Relaxed structures: Nb on AlGaAs2(001)

The contact is strained to fit the semiconductor's face, in one or more orientations, and the learned potential PET-MAD chose the terminations. DFT then relaxed each cell, with the semiconductor's middle held.

A periodic cell with two interfaces (Al16As36Ga16Nb46), relaxed in r2SCAN:
114
Lattice="8.0294 0 0 0 8.0294 0 -0.726 2.7683 36.1215" pbc="T T T"
As 2.007 0 0
As 6.022 0 0
As 2.007 4.015 0
As 6.022 4.015 0
Al 2.007 2.007 1.411
Al 6.022 2.007 1.411
Al 2.007 6.022 1.411
Al 6.022 6.022 1.411
As 0 2.007 2.822
As 4.015 2.007 2.822
As 0 6.022 2.822
As 4.015 6.022 2.822
Ga 0 4.015 4.245
Ga 4.015 4.015 4.245
Ga 0 8.029 4.245
Ga 4.015 8.029 4.245
As 1.997 4.016 5.677
As 6.035 4.021 5.678
As 1.973 8.02 5.665
As 6.045 8.009 5.651
Al 1.98 1.997 7.071
Al 6.061 1.98 7.057
Al 1.957 6.023 7.094
Al 6.029 6.035 7.114
As 4.011 1.931 8.372
As 3.958 6.167 8.463
As 0.03 1.986 8.597
As 0.005 5.975 8.617
Ga 4.55 4.036 9.435
Ga 7.114 3.962 9.769
Ga 7.219 7.995 9.811
Ga 4.745 8.108 9.915
As 2.65 3.86 11.271
Nb 0.478 2.409 11.605
Nb 3.534 6.313 11.647
Nb 0.461 5.393 11.678
As 1.379 7.958 11.819
Nb 3.481 1.45 11.929
Nb 5.461 3.967 11.97
As 6.074 6.439 12.111
As 6.1 1.536 12.233
Nb 2.227 4.129 13.924
Nb 7.53 3.215 14.103
Nb 2.216 6.815 14.117
Nb 4.899 7.782 14.117
Nb 7.59 8.53 14.115
Nb 7.529 5.835 14.244
Nb 2.122 1.468 14.258
Nb 4.827 5.101 14.312
Nb 4.807 2.415 14.42
Nb 0.877 2.303 16.611
Nb 0.949 4.947 16.588
Nb 3.596 5.881 16.623
Nb 6.3 6.787 16.616
Nb 0.927 7.614 16.583
Nb 6.267 1.412 16.672
Nb 3.533 3.227 16.709
Nb 6.292 4.06 16.666
Nb 3.578 8.558 16.663
Nb 4.95 2.311 19.12
Nb 7.62 3.189 19.12
Nb 2.265 4.067 19.085
Nb 4.938 4.997 19.09
Nb 7.597 5.854 19.06
Nb 2.226 6.776 19.082
Nb 4.859 7.685 19.07
Nb 7.566 8.506 19.112
Nb 2.253 9.416 19.063
Nb 3.495 5.914 21.45
Nb 6.17 6.844 21.411
Nb 0.808 2.257 21.452
Nb 3.548 3.251 21.506
Nb 6.263 4.179 21.596
Nb 0.919 4.958 21.585
Nb 0.816 7.67 21.578
Nb 3.489 8.627 21.623
Nb 6.144 9.476 21.592
As 7.449 2.872 23.645
As 7.519 5.985 23.555
Nb 4.866 5.826 23.802
As 2.675 4.352 23.922
Nb 1.93 9.794 23.879
Nb 4.851 2.786 23.964
Nb 1.961 6.872 23.968
Nb 7.091 8.419 24.098
As 4.242 8.287 24.272
Al 5.326 4.347 26.186
Al 1.307 8.265 26.199
Al 1.465 5.374 26.252
Al 5.162 9.538 26.374
As 7.403 4.739 27.48
As 7.252 8.728 27.481
As 3.371 4.792 27.666
As 3.217 8.849 27.697
Ga 7.368 2.753 28.947
Ga 7.262 6.722 28.965
Ga 3.247 2.81 29.107
Ga 3.323 6.805 29.067
As 5.338 2.767 30.418
As 1.256 6.785 30.422
As 1.25 2.769 30.488
As 5.319 6.78 30.469
Al 1.281 4.776 31.866
Al 5.296 4.776 31.866
Al 1.281 8.79 31.866
Al 5.296 8.79 31.866
As 3.289 4.776 33.277
As 7.303 4.776 33.277
As 3.289 8.79 33.277
As 7.303 8.79 33.277
Ga 3.289 2.768 34.699
Ga 7.303 2.768 34.699
Ga 3.289 6.783 34.699
Ga 7.303 6.783 34.699

A periodic cell with two interfaces (Al12As29Ga12Nb34), relaxed in r2SCAN:
87
Lattice="4.0147 4.0147 0 -8.0294 4.0147 0 2.6247 0.7639 38.0842" pbc="T T T"
As -6.022 4.015 0
As -2.007 4.015 0
As 2.007 4.015 0
Al -2.007 2.007 1.411
Al 2.007 2.007 1.411
Al -2.007 6.022 1.411
As 0 2.007 2.822
As -4.015 6.022 2.822
As 0 6.022 2.822
Ga -4.015 4.015 4.245
Ga 0 4.015 4.245
Ga 4.015 4.015 4.245
As -6.027 4.008 5.67
As -2.008 4.013 5.666
As 2.016 4.036 5.664
Al -1.991 2.021 7.103
Al 2.023 2.021 7.054
Al -2.02 6.009 7.091
As 0.051 2.067 8.494
As -4.037 5.999 8.51
As -0.01 6.013 8.494
Ga 4.014 4.044 9.843
Ga -4.056 3.982 9.941
Ga 0.054 4.052 9.983
As -2.065 3.951 11.36
As 2.134 4.312 11.358
As -2.092 7.661 11.389
Nb -1.762 2.229 13.328
Nb -4.193 3.971 13.253
Nb -2.163 5.742 13.296
Nb 0.934 1.039 13.386
Nb 3.035 2.958 13.395
As 0.276 4.164 13.787
Nb -1.951 3.995 15.627
Nb 2.663 4.604 15.641
Nb -4.615 5.328 15.62
Nb -2.631 7.372 15.584
Nb 0.04 6.064 15.662
Nb 0.684 2.53 15.769
Nb -1.658 2.27 17.927
Nb 3.055 2.938 17.904
Nb -4.304 3.654 17.928
Nb -2.283 5.629 17.884
Nb 1.044 0.902 17.97
Nb 0.361 4.284 17.971
Nb 0.7 2.64 20.196
Nb -1.954 3.898 20.184
Nb -4.689 5.295 20.202
Nb 0.03 5.949 20.207
Nb -2.652 7.277 20.163
Nb 2.71 4.63 20.285
Nb -2.323 5.57 22.327
Nb -4.372 3.656 22.45
Nb 1.01 1.026 22.487
Nb 3.011 2.988 22.548
Nb 0.398 4.362 22.511
Nb -1.63 2.341 22.59
As -2.722 7.081 24.347
Nb -1.863 4.206 24.728
Nb 2.755 4.665 24.82
Nb -5.13 5.264 24.796
Nb 0.02 6.297 24.765
Nb 0.607 2.837 24.883
As 0.615 4.734 26.719
As 4.749 4.881 26.713
As -3.488 4.604 26.757
Al -3.429 6.771 28.034
Al 0.596 2.754 28.216
Al 0.563 6.711 28.23
As 2.646 2.798 29.546
As -1.42 2.759 29.596
As -1.471 6.743 29.561
Ga -5.415 4.775 30.951
Ga -1.427 4.769 31.015
Ga 2.632 4.769 31.011
As -3.43 4.773 32.417
As 0.606 4.776 32.41
As 4.643 4.781 32.412
Al 0.617 2.771 33.829
Al -3.397 6.786 33.829
Al 0.617 6.786 33.829
As -1.39 2.771 35.24
As 2.625 2.771 35.24
As -1.39 6.786 35.24
Ga -5.405 4.779 36.662
Ga -1.39 4.779 36.662
Ga 2.625 4.779 36.662

A periodic cell with two interfaces (Al18As45Ga20Nb58), relaxed in r2SCAN:
141
Lattice="4.0147 8.0294 0 -8.0294 4.0147 0 3.6142 -2.2825 35.9521" pbc="T T T"
As -6.022 4.015 0
As -2.007 4.015 0
As 2.007 4.015 0
As -2.007 8.029 0
As 2.007 8.029 0
Al -2.007 2.007 1.411
Al -6.022 6.022 1.411
Al -2.007 6.022 1.411
Al 2.007 6.022 1.411
Al -2.007 10.037 1.411
As -4.015 2.007 2.822
As 0 2.007 2.822
As -4.015 6.022 2.822
As 0 6.022 2.822
As -4.015 10.037 2.822
Ga 0 0 4.245
Ga -4.015 4.015 4.245
Ga 0 4.015 4.245
Ga -4.015 8.029 4.245
Ga 0 8.029 4.245
As 1.981 4.075 5.629
As -1.999 8.001 5.65
As -6.008 3.994 5.66
As -1.994 3.966 5.72
As 1.98 8.041 5.688
Al -6.074 6.077 6.966
Al -1.963 6.011 7.091
Al 1.95 6.033 7.118
Al -1.932 9.985 7.075
Al -1.986 1.958 7.207
As -4.098 6.133 8.363
As 4.061 6.089 8.387
As 0.092 1.744 8.556
As -0.035 6.108 8.63
As -4.026 1.926 8.685
Ga -5.176 4.286 9.513
Ga -0.439 3.922 9.748
Ga -4.071 8.136 9.823
Nb 4.415 7.575 10.548
Nb 0.507 8.075 10.502
Ga -1.121 1.518 11.006
Ga 2.202 6.181 11.236
Nb -4.836 2.472 11.379
As 1.293 3.692 11.53
As -3.426 4.866 11.543
As -1.863 7.911 11.484
Nb 2.36 1.507 12.494
Nb -1.46 3.682 12.486
Nb 3.821 4.441 12.499
Nb -0.181 6.157 12.633
As 1.092 9.214 12.916
As 5.163 7.051 13.004
Nb -0.026 1.663 13.755
Nb -2.716 6.38 13.768
Nb 2.613 7.138 13.814
Nb -4.071 3.667 13.923
Nb -1.374 9.017 13.94
Nb 1.365 4.403 14.01
Nb 2.91 2.55 15.175
Nb -1.117 4.549 15.232
Nb 4.241 5.255 15.205
Nb -2.406 1.901 15.341
Nb 0.194 7.188 15.263
Nb 1.542 -0.051 15.371
Nb 0.44 2.669 16.602
Nb -3.581 4.662 16.6
Nb 1.809 5.374 16.602
Nb -2.242 7.344 16.565
Nb 3.108 8.035 16.59
Nb -0.908 10.018 16.675
Nb 3.369 3.436 17.924
Nb -0.706 5.454 17.934
Nb 4.695 6.15 17.94
Nb 2.031 0.795 17.999
Nb -2.023 2.81 18.008
Nb 0.668 8.162 17.953
Nb 0.879 3.551 19.226
Nb -0.445 0.905 19.274
Nb -4.453 2.919 19.337
Nb -3.128 5.584 19.331
Nb 2.234 6.272 19.268
Nb -1.77 8.255 19.31
Nb 3.821 4.336 20.596
Nb -0.245 6.381 20.611
Nb 2.469 1.701 20.723
Nb -1.559 3.721 20.724
Nb 5.16 7.027 20.69
Nb 1.098 9.065 20.718
Nb 1.368 4.514 21.774
Nb -0.015 1.736 21.948
Nb 2.671 7.144 21.979
Nb -1.283 9.199 22.035
Nb -3.985 3.85 22.101
Nb -2.607 6.528 22.062
Nb 4.252 5.21 23.176
Nb 0.193 7.276 23.324
Nb 1.539 -0.092 23.392
Nb -0.895 4.576 23.399
Nb -2.367 1.974 23.476
Nb 2.721 2.693 23.478
As -3.3 5.268 24.345
As 1.769 5.315 24.277
As 0.155 2.059 24.527
Nb -4.699 2.378 24.816
Nb 3.026 7.704 24.811
Nb -2.136 7.629 25.147
As 4.915 6.011 25.467
As 0.571 8.323 25.643
Al -2.23 3.539 25.909
Al 1.684 3.527 26.113
Al 1.675 0.403 26.174
As 3.828 3.687 27.265
As -4.269 3.648 27.387
As -0.394 -0.153 27.463
As -0.356 3.771 27.475
As -0.808 7.723 27.531
Ga 3.682 5.731 28.747
Ga 3.658 1.773 28.8
Ga -0.438 1.785 28.924
Ga -0.368 5.732 28.911
Ga -0.459 9.742 28.9
As 1.675 5.747 30.246
As -2.452 1.732 30.305
As 1.635 1.731 30.259
As -2.404 5.739 30.288
As 5.589 5.755 30.307
Al 1.607 -0.275 31.697
Al -2.408 3.74 31.697
Al 1.607 3.74 31.697
Al 5.621 3.74 31.697
Al 1.607 7.754 31.697
As 3.614 -0.275 33.108
As -0.401 3.74 33.108
As 3.614 3.74 33.108
As -0.401 7.754 33.108
As 3.614 7.754 33.108
Ga -0.401 1.732 34.53
Ga 3.614 1.732 34.53
Ga -0.401 5.747 34.53
Ga 3.614 5.747 34.53
Ga -0.401 9.762 34.53

A periodic cell with two interfaces (Al20As45Ga22Nb55), relaxed in r2SCAN:
142
Lattice="4.0147 4.0147 0 -12.0441 8.0294 0 -5.1235 1.9773 36.7423" pbc="T T T"
As -6.022 4.015 0
As -2.007 4.015 0
As 2.007 4.015 0
As -10.037 8.029 0
As -6.022 8.029 0
Al -2.007 2.007 1.411
Al -6.022 6.022 1.411
Al -2.007 6.022 1.411
Al -10.037 10.037 1.411
Al -6.022 10.037 1.411
As 0 2.007 2.822
As -8.029 6.022 2.822
As -4.015 6.022 2.822
As 0 6.022 2.822
As -8.029 10.037 2.822
Ga -4.015 4.015 4.245
Ga 0 4.015 4.245
Ga -12.044 8.029 4.245
Ga -8.029 8.029 4.245
Ga -4.015 8.029 4.245
As 2.014 4.042 5.633
As -2.033 4.104 5.641
As -10.013 7.943 5.622
As -6.013 4.015 5.738
As -6.005 7.955 5.702
Al -10.002 9.98 6.921
Al -2.05 2.097 6.984
Al -5.94 9.971 7.075
Al -5.982 5.992 7.225
Al -2.041 6.026 7.192
As 0.026 2.101 8.206
As -8.007 10.082 8.355
As 0.033 5.881 8.524
As -8.025 6.003 8.632
As -4.002 6.151 8.752
Ga -12.656 8.166 9.499
Ga 0.912 3.828 9.788
Ga -3.951 3.885 9.805
Ga -8.195 8.222 9.842
Ga -4.055 8.333 10.491
As -1.747 3.941 10.954
As -10.606 8.485 11.031
Nb -3.398 5.833 11.737
Nb -0.036 2.38 12.018
Nb -8.798 6.906 12.024
As -5.394 3.765 12.119
As -6.827 8.993 12.221
As 1.957 4.403 12.469
Nb -6.321 6.129 13.121
Nb -4.333 8.101 13.123
Nb -2.946 2.862 13.245
Nb -0.96 4.868 13.257
Nb -11.657 7.438 13.315
Nb -9.67 9.462 13.338
Nb -4.062 5.086 14.487
Nb -9.373 6.335 14.637
Nb -2.052 7.039 14.591
Nb -7.419 8.33 14.682
Nb -12.75 9.767 14.704
Nb -10.771 11.731 14.832
Nb -7.047 5.319 15.903
Nb -5.038 7.316 15.903
Nb -3.726 2.073 16.006
Nb -1.733 4.083 15.981
Nb -10.402 8.696 16.035
Nb -8.387 10.703 16.049
Nb -4.72 4.375 17.294
Nb -2.718 6.384 17.322
Nb -6.015 9.655 17.323
Nb -8.03 7.652 17.358
Nb -13.41 9.084 17.387
Nb -11.403 11.082 17.445
Nb -11.041 8.057 18.638
Nb -2.359 3.409 18.67
Nb -7.695 4.655 18.662
Nb -0.368 5.42 18.703
Nb -5.695 6.672 18.661
Nb -9.033 10.058 18.695
Nb -8.678 7.027 20.004
Nb -6.671 9.035 19.994
Nb -5.377 3.733 20.05
Nb -3.355 5.734 20.081
Nb -12.064 10.441 20.066
Nb -10.045 12.445 20.055
Nb -3.003 2.772 21.32
Nb -11.681 7.44 21.274
Nb -1.022 4.734 21.424
Nb -6.35 5.996 21.435
Nb -4.394 8.032 21.432
Nb -9.705 9.419 21.372
Nb -9.429 6.369 22.691
Nb -7.401 8.402 22.677
Nb -4.054 5.014 22.809
Nb -2.025 7.025 22.759
Nb -12.823 9.683 22.823
Nb -10.846 11.664 22.806
As -3.677 1.995 23.697
As -8.448 10.791 23.665
Nb -10.283 8.712 24.092
Nb -1.77 4.128 24.236
Nb -7.127 5.196 24.193
Nb -5.23 7.319 24.192
As -8.053 7.436 25.023
As -2.969 6.348 25.141
Ga -10.23 5.871 25.209
As -11.797 10.599 25.169
Al -4.749 4.502 25.457
Ga -2.83 2.867 26.571
Al -11.065 8.001 26.691
Al -7.253 4.269 26.795
Al -11.216 12.375 26.923
Al -7.191 8.504 27.096
As -5.126 3.945 28.072
As -13.1 7.95 28.14
As -13.241 11.966 28.219
As -5.141 7.999 28.303
As -9.213 8.065 28.358
Ga -5.083 5.921 29.608
Ga -1.146 5.95 29.603
Ga -13.119 9.974 29.617
Ga -9.119 6.012 29.725
Ga -9.164 10.071 29.714
As -15.165 9.993 31.032
As -7.085 5.98 31.07
As -3.115 5.993 31.071
As -11.165 10.015 31.104
As -7.135 10.013 31.097
Al -7.131 3.985 32.487
Al -3.116 3.985 32.487
Al -11.145 7.999 32.487
Al -7.131 7.999 32.487
Al -11.145 12.014 32.487
As -5.123 3.985 33.898
As -13.153 7.999 33.898
As -9.138 7.999 33.898
As -5.123 7.999 33.898
As -13.153 12.014 33.898
Ga -9.138 5.992 35.32
Ga -5.123 5.992 35.32
Ga -1.109 5.992 35.32
Ga -13.153 10.007 35.32
Ga -9.138 10.007 35.32
